Relaxed structures from a DFT study of the reaction N-H* + Si2H6 → N-SiH3* + SiH4 (first ligand exchange) on β-Si3N4(0001) with 6.0 NH2 and 6.0 NH per nm²

They can include metastable forms and reference structures, such as a clean host or a free molecule. Learned potentials proposed many of the starting structures, and made any amorphous part.

A slab (H47N69Si46), relaxed in r2SCAN+rVV10 with the first 60 atoms held:
162
Lattice="13.1581 0 0 -6.5791 11.3953 0 0 0 25" pbc="T T F"
H 10.907 0.976 6
H 6.859 1.361 6
H 1.971 1.461 6
H 4.328 4.775 6
H 0.28 5.159 6
H 8.55 5.26 6
H -2.251 8.573 6
H 6.859 8.958 6
H 1.971 9.058 6
H 4.546 1.866 6.36
H -0.657 2.727 6.36
H 9.269 3.005 6.359
H -2.033 5.664 6.36
H 5.922 6.525 6.36
H 2.689 6.803 6.359
H 4.546 9.463 6.36
H -0.657 10.323 6.36
H -3.89 10.602 6.359
N 8.772 0 7.197
Si 10.487 0.212 7.197
Si 7.731 1.379 7.197
Si 1.52 2.207 7.197
N -0.203 2.392 7.197
N 4.609 2.426 7.197
N 8.752 2.779 7.197
N 2.193 3.798 7.197
Si 3.908 4.011 7.197
Si 1.152 5.177 7.197
Si 8.099 6.006 7.197
N -1.97 6.225 7.197
N 6.376 6.191 7.197
N 2.173 6.577 7.197
N -4.386 7.597 7.197
Si -2.672 7.809 7.197
Si 7.731 8.975 7.197
Si 1.52 9.804 7.197
N -0.203 9.989 7.197
N 4.609 10.023 7.197
N -4.406 10.375 7.197
N 4.386 0 8.649
N 10.985 1.02 8.649
N 1.97 1.372 8.649
N 6.783 1.406 8.649
Si 5.059 1.591 8.649
Si -1.152 2.42 8.649
Si 9.251 3.586 8.649
N -2.193 3.799 8.649
N 4.406 4.818 8.649
N 0.203 5.205 8.649
N 8.549 5.171 8.649
Si -1.52 5.389 8.649
Si 5.427 6.218 8.649
Si 2.672 7.384 8.649
N 4.386 7.597 8.649
N -2.173 8.617 8.649
N 1.97 8.969 8.649
N 6.782 9.003 8.649
Si 5.059 9.188 8.649
Si -1.152 10.017 8.649
Si -3.908 11.183 8.649
N 8.772 0 10.125
Si 10.492 0.201 10.098
Si 7.738 1.39 10.1
Si 1.508 2.208 10.1
N -0.217 2.393 10.092
N 4.616 2.412 10.095
N 8.76 2.792 10.095
N 2.192 3.799 10.127
Si 3.913 3.998 10.101
Si 1.158 5.189 10.101
Si 8.083 6.007 10.101
N -1.963 6.212 10.094
N 6.358 6.192 10.096
N 2.178 6.594 10.101
N -4.387 7.597 10.128
Si -2.666 7.797 10.101
Si 7.739 8.986 10.1
Si 1.508 9.805 10.105
N -0.218 9.985 10.099
N 4.613 10.009 10.093
N -4.397 10.388 10.094
N 10.992 1.008 11.546
N 6.79 9.009 11.55
Si 5.072 9.181 11.55
N 1.963 1.377 11.551
N 6.793 1.417 11.552
Si 5.074 1.585 11.557
Si -1.158 2.411 11.554
Si 9.247 3.604 11.555
N 4.404 4.804 11.554
N 0.212 5.215 11.551
N 8.531 5.176 11.554
Si -1.506 5.389 11.558
Si 5.411 6.206 11.557
Si 2.655 7.4 11.57
N -2.173 8.599 11.556
N 1.958 8.98 11.566
Si -1.158 9.997 11.564
Si -3.908 11.196 11.556
N -2.192 3.8 11.651
N 4.377 7.596 11.661
N -2.187 11.389 11.659
N -0.153 2.406 12.934
N 4.57 2.456 12.938
N 8.745 2.735 12.938
N 6.417 6.211 12.937
N -2.019 6.257 12.941
N 4.574 10.063 12.928
N -4.416 10.323 12.935
Si 10.479 0.239 13.006
Si 7.721 1.369 13.014
Si 1.544 2.208 13.014
Si 3.9 4.027 13.019
Si 1.133 5.152 13.018
Si 8.111 6.005 13.017
N 2.13 6.549 12.964
Si -2.693 7.827 13.018
Si 7.716 8.959 13.013
Si 1.544 9.812 13.029
N -0.153 9.981 12.957
N 8.777 0.013 13.147
N 2.196 3.801 13.171
N 8.761 7.595 13.175
H 4.156 1.825 13.624
H 9.499 2.696 13.622
H -0.48 3.096 13.612
H -2.44 5.623 13.619
H 2.883 6.506 13.649
H 6.067 6.873 13.629
H 4.255 9.421 13.646
H -3.66 10.27 13.618
H -0.497 10.653 13.642
N 10.911 1.127 14.421
N 6.727 1.277 14.422
N 2.112 1.383 14.422
N 4.336 4.929 14.422
N 0.105 5.002 14.401
N 8.674 5.18 14.428
N -2.293 8.75 14.423
N 6.72 8.899 14.43
N 2.096 9.127 14.537
H 1.805 0.431 14.561
H 11.883 1.348 14.577
H 6.058 2.016 14.579
H 8.357 4.232 14.57
H 5.313 5.119 14.585
H -0.558 5.748 14.552
H -1.315 8.93 14.594
H 6.12 9.694 14.597
H 2.557 9.886 15.026
H 10.43 0.889 15.275
H 7.207 1.019 15.273
H 2.057 1.919 15.276
H 3.855 4.671 15.272
H 0.614 4.807 15.253
H 8.621 5.721 15.279
H -2.746 8.422 15.266
H 7.228 8.652 15.268
H 0.109 7.623 15.489
Si 1.528 7.988 15.692
H 2.322 6.737 15.8
H 1.637 8.657 17.022

A slab (H47N69Si46), relaxed in r2SCAN+rVV10 with the first 60 atoms held:
162
Lattice="13.1581 0 0 -6.5791 11.3953 0 0 0 25" pbc="T T F"
H 10.907 0.976 6
H 6.859 1.361 6
H 1.971 1.461 6
H 4.328 4.775 6
H 0.28 5.159 6
H 8.55 5.26 6
H -2.251 8.573 6
H 6.859 8.958 6
H 1.971 9.058 6
H 4.546 1.866 6.36
H -0.657 2.727 6.36
H 9.268 3.005 6.359
H -2.033 5.664 6.36
H 5.922 6.525 6.36
H 2.69 6.803 6.359
H 4.546 9.463 6.36
H -0.657 10.323 6.36
H -3.89 10.602 6.359
N 8.772 0 7.197
Si 10.487 0.212 7.197
Si 7.731 1.378 7.197
Si 1.52 2.207 7.197
N -0.203 2.392 7.197
N 4.609 2.426 7.197
N 8.752 2.779 7.197
N 2.193 3.798 7.197
Si 3.908 4.011 7.197
Si 1.152 5.177 7.197
Si 8.099 6.006 7.197
N -1.97 6.225 7.197
N 6.376 6.19 7.197
N 2.173 6.577 7.197
N -4.386 7.597 7.197
Si -2.672 7.809 7.197
Si 7.731 8.975 7.197
Si 1.52 9.804 7.197
N -0.203 9.989 7.197
N 4.609 10.023 7.197
N -4.406 10.375 7.197
N 4.386 0 8.649
N 10.985 1.02 8.649
N 1.97 1.372 8.649
N 6.782 1.406 8.649
Si 5.059 1.591 8.649
Si -1.152 2.42 8.649
Si 9.251 3.586 8.649
N -2.193 3.798 8.649
N 4.406 4.818 8.649
N 0.203 5.205 8.649
N 8.549 5.171 8.649
Si -1.52 5.39 8.649
Si 5.427 6.218 8.649
Si 2.672 7.384 8.649
N 4.386 7.597 8.649
N -2.173 8.617 8.649
N 1.97 8.969 8.649
N 6.782 9.003 8.649
Si 5.059 9.188 8.649
Si -1.152 10.017 8.649
Si -3.908 11.183 8.649
Si 10.492 0.201 10.103
Si 7.738 1.39 10.104
Si 1.505 2.208 10.102
N -0.219 2.392 10.095
N 4.619 2.414 10.096
N 8.76 2.792 10.095
N 2.193 3.799 10.131
Si 3.914 3.998 10.102
Si 1.159 5.189 10.102
Si 8.086 6.006 10.102
N -1.962 6.212 10.095
N 6.36 6.19 10.095
N 2.182 6.59 10.095
N -4.386 7.597 10.13
Si -2.665 7.798 10.102
Si 7.738 8.987 10.102
Si 1.505 9.804 10.102
N -0.219 9.988 10.094
N 4.616 10.01 10.095
N -4.399 10.389 10.095
N 2.193 11.394 10.135
N 4.384 0.002 11.646
N 10.989 1.003 11.557
N 1.952 1.377 11.556
N 6.797 1.418 11.559
Si 5.077 1.586 11.557
Si -1.164 2.409 11.556
Si 9.245 3.601 11.557
N -2.194 3.799 11.649
N 4.411 4.802 11.556
N 0.216 5.222 11.557
N 8.531 5.175 11.557
Si -1.505 5.386 11.557
Si 5.418 6.206 11.556
Si 2.67 7.399 11.555
N -2.169 8.601 11.556
N 1.949 8.97 11.559
N 6.795 9.016 11.556
Si 5.077 9.185 11.555
Si -1.167 10.007 11.554
Si -3.913 11.2 11.556
N 4.388 7.598 11.651
N -0.155 2.426 12.934
N 4.565 2.453 12.938
N 8.753 2.723 12.938
N 6.423 6.219 12.938
N -2.018 6.253 12.937
N 2.188 6.514 12.941
N -0.16 10.026 12.931
N 4.563 10.055 12.935
N -4.406 10.323 12.938
Si 10.478 0.235 13.025
Si 7.72 1.365 13.028
Si 1.539 2.209 13.02
Si 3.9 4.022 13.018
Si 1.144 5.157 13.019
Si 8.118 6.007 13.021
Si -2.681 7.826 13.021
Si 7.723 8.961 13.021
Si 1.53 9.811 13.017
N 2.195 3.798 13.182
N -4.387 7.598 13.185
N 2.194 11.393 13.201
H 4.158 1.82 13.625
H 9.506 2.684 13.624
H -0.496 3.101 13.618
H -2.431 5.62 13.622
H 2.973 6.417 13.588
H 6.081 6.893 13.621
H 4.21 9.417 13.642
H -3.651 10.281 13.621
H -0.505 10.695 13.619
H 1.823 7.937 14.339
N 10.922 1.148 14.42
N 6.721 1.294 14.43
N 2.098 1.378 14.427
N 4.335 4.933 14.423
N 0.145 5.096 14.426
N 8.678 5.176 14.427
N -2.239 8.728 14.426
N 1.989 8.937 14.433
N 6.722 8.894 14.43
H 11.903 1.359 14.539
H 1.786 0.427 14.563
H 6.061 2.039 14.591
H 8.368 4.226 14.569
H 5.315 5.134 14.561
H -0.521 5.844 14.558
H -1.259 8.928 14.568
H 6.089 9.665 14.593
H 10.508 0.82 15.281
H 7.183 1 15.279
H 2.037 1.912 15.282
H 3.897 4.62 15.278
H 0.64 4.89 15.282
H 8.634 5.713 15.282
H -2.679 8.419 15.281
H 7.216 8.646 15.276
Si 2.302 9.532 16.002
H 3.674 10.101 16.146
H 1.367 10.613 16.427
H 2.18 8.412 16.972

A slab (H47N69Si46), relaxed in r2SCAN+rVV10 with the first 60 atoms held:
162
Lattice="13.1581 0 0 -6.5791 11.3953 0 0 0 25" pbc="T T F"
H 10.907 0.976 6
H 6.859 1.361 6
H 1.971 1.461 6
H 4.328 4.775 6
H 0.28 5.159 6
H 8.55 5.26 6
H -2.251 8.573 6
H 6.859 8.958 6
H 1.971 9.058 6
H 4.546 1.866 6.36
H -0.657 2.727 6.36
H 9.269 3.005 6.359
H -2.033 5.664 6.36
H 5.922 6.525 6.36
H 2.689 6.803 6.359
H 4.546 9.463 6.36
H -0.657 10.323 6.36
H -3.89 10.602 6.359
N 8.772 0 7.197
Si 10.487 0.212 7.197
Si 7.731 1.379 7.197
Si 1.52 2.207 7.197
N -0.203 2.392 7.197
N 4.609 2.426 7.197
N 8.752 2.779 7.197
N 2.193 3.798 7.197
Si 3.908 4.011 7.197
Si 1.152 5.177 7.197
Si 8.099 6.006 7.197
N -1.97 6.225 7.197
N 6.376 6.191 7.197
N 2.173 6.577 7.197
N -4.386 7.597 7.197
Si -2.672 7.809 7.197
Si 7.731 8.975 7.197
Si 1.52 9.804 7.197
N -0.203 9.989 7.197
N 4.609 10.023 7.197
N -4.406 10.375 7.197
N 4.386 0 8.649
N 10.985 1.02 8.649
N 1.97 1.372 8.649
N 6.783 1.406 8.649
Si 5.059 1.591 8.649
Si -1.152 2.42 8.649
Si 9.251 3.586 8.649
N -2.193 3.799 8.649
N 4.406 4.818 8.649
N 0.203 5.205 8.649
N 8.549 5.171 8.649
Si -1.52 5.389 8.649
Si 5.427 6.218 8.649
Si 2.672 7.384 8.649
N 4.386 7.597 8.649
N -2.173 8.617 8.649
N 1.97 8.969 8.649
N 6.782 9.003 8.649
Si 5.059 9.188 8.649
Si -1.152 10.017 8.649
Si -3.908 11.183 8.649
Si 10.492 0.201 10.102
Si 7.738 1.39 10.103
Si 1.506 2.208 10.102
N -0.219 2.392 10.094
N 4.619 2.414 10.095
N 8.76 2.792 10.094
N 2.193 3.799 10.131
Si 3.914 3.998 10.102
Si 1.159 5.189 10.102
Si 8.086 6.006 10.102
N -1.962 6.212 10.094
N 6.36 6.19 10.094
N 2.182 6.591 10.095
N -4.386 7.597 10.13
Si -2.665 7.797 10.102
Si 7.739 8.987 10.101
Si 1.505 9.804 10.102
N -0.219 9.988 10.094
N 4.617 10.01 10.095
N -4.399 10.389 10.094
N 2.193 11.394 10.134
N 4.384 0.002 11.646
N 10.989 1.003 11.556
N 1.952 1.377 11.556
N 6.797 1.418 11.558
Si 5.078 1.587 11.557
Si -1.164 2.409 11.556
Si 9.245 3.601 11.557
N -2.194 3.799 11.648
N 4.411 4.802 11.556
N 0.216 5.221 11.557
N 8.531 5.175 11.556
Si -1.505 5.386 11.556
Si 5.418 6.206 11.556
Si 2.67 7.4 11.555
N -2.169 8.6 11.555
N 1.949 8.971 11.559
N 6.796 9.015 11.556
Si 5.078 9.185 11.554
Si -1.166 10.007 11.553
Si -3.913 11.2 11.556
N 4.388 7.598 11.652
N -0.155 2.424 12.935
N 4.566 2.453 12.938
N 8.752 2.724 12.937
N 6.423 6.218 12.938
N -2.018 6.252 12.937
N 2.188 6.514 12.941
N -0.16 10.026 12.93
N 4.565 10.056 12.935
N -4.406 10.323 12.938
Si 10.478 0.235 13.024
Si 7.72 1.364 13.028
Si 1.538 2.208 13.02
Si 3.9 4.022 13.018
Si 1.144 5.156 13.019
Si 8.119 6.007 13.02
Si -2.681 7.826 13.02
Si 7.724 8.961 13.02
Si 1.53 9.812 13.018
N 2.195 3.797 13.182
N -4.386 7.598 13.184
N 2.195 11.393 13.199
H 4.159 1.82 13.626
H 9.505 2.684 13.624
H -0.497 3.096 13.62
H -2.431 5.62 13.621
H 2.972 6.417 13.589
H 6.082 6.894 13.62
H 4.217 9.417 13.643
H -3.651 10.283 13.622
H -0.506 10.692 13.62
H 1.82 7.939 14.34
N 10.92 1.146 14.421
N 6.722 1.291 14.43
N 2.098 1.378 14.428
N 4.334 4.934 14.422
N 0.144 5.096 14.426
N 8.679 5.176 14.427
N -2.237 8.727 14.426
N 1.984 8.939 14.435
N 6.723 8.894 14.431
H 1.784 0.428 14.566
H 11.9 1.353 14.55
H 6.064 2.038 14.593
H 8.367 4.226 14.568
H 5.314 5.136 14.56
H -0.522 5.844 14.556
H -1.257 8.926 14.565
H 6.091 9.664 14.597
H 10.494 0.828 15.281
H 7.188 1.001 15.278
H 2.04 1.915 15.282
H 3.898 4.618 15.277
H 0.641 4.893 15.283
H 8.634 5.712 15.282
H -2.675 8.415 15.281
H 7.218 8.644 15.276
Si 2.361 9.523 15.994
H 3.768 10.006 16.116
H 1.505 10.667 16.419
H 2.183 8.423 16.977
